Ta2VMn2Co (Cmcm)

Ta2VMn2Co was built from Ta2VFe3 (P63/mmc; itself a constructed crystal) by replacing Fe by Mn, then replacing 33.3% of the Mn by Co in an ordered pattern.

Method
We optimised the atoms and lattice with plane-wave r2SCAN in VASP, keeping the symmetry. For comparison we relaxed it with PBEsol (VASP), the machine-learned potential SevenNet-0 and GAM (VASP).

Computing times, on virtual CPUs of a shared Intel Xeon server
Method | k-points | One run
r2SCAN (VASP) | 8×8×4 | not given
PBEsol (VASP) | 8×8×4 | not given
GAM (VASP) | 8×8×4 | not given
rSCAN (VASP) | 8×8×4 | not given
SevenNet-0 | n/a | under 1 s on 1 CPU
PBEsol+DMFT (w2dynamics) | 8×8×4 | 13 min on 16 CPUs
One run is the wall time to compute the 12-atom cell from scratch, at fixed geometry with those k-points, plus any analysis of its bands, orbitals and charges, which differs between methods. DMFT's k-points and times are for primitive cells, which can have fewer atoms, and one run covers its bands and all the iterations of its loop.

The properties listed below are for a state with no moment on Co or Mn. The formation energy's elemental references include antiferromagnetic fcc Mn. GAM is a nonseparable gradient functional of the Minnesota family, made for molecules, including those with transition metals. The density of states is a broadened average over interpolated bands, and can be 20% or more from the value at the Fermi level itself.

Structure
Orthorhombic, Cmcm (No. 63), with a = 4.807 Å, b = 8.669 Å, c = 7.634 Å
V 4a (0, 0, 0)
Mn 8g (0.263, 0.089, 1/4)
Co 4c (0, 0.166, 3/4)
Ta 8f (0, 0.335, 0.058)

Properties
Property | r2SCAN | PBEsol | SevenNet-0 | GAM
Formation energy (eV/atom) | −0.061 | −0.263 | −0.267 | −0.020
Volume per atom (Å³) | 13.25 | 13.02 | 13.54 | 13.39
Bulk modulus (GPa) | n/a | n/a | 192 | n/a
Density of states within 0.4 eV of E_F (states/eV per atom) | 1.20 | 1.31 | n/a | 1.40

It has no band gap in r2SCAN, and the states at the Fermi level are mainly Mn d, Co d and Ta d. Dynamical mean-field theory (PBEsol+DMFT in w2dynamics; U = 7.3 eV and J = 0.88 eV on Co d; U = 6 eV and J = 0.76 eV on Mn d; U = 4.9 eV and J = 0.64 eV on V d) describes the paramagnet at 600 K. Such results depend on U and J. The paramagnet is a Fermi liquid. It has a mass enhancement of 1.3 and no large unscreened d moment.

Stability
At 0 K, SevenNet-0 finds no imaginary vibration in a supercell of 48 atoms. Its r2SCAN energy of mixing from Ta2VMn3 and Ta2VCo3 in the P63/mmc structure is +84 meV/atom.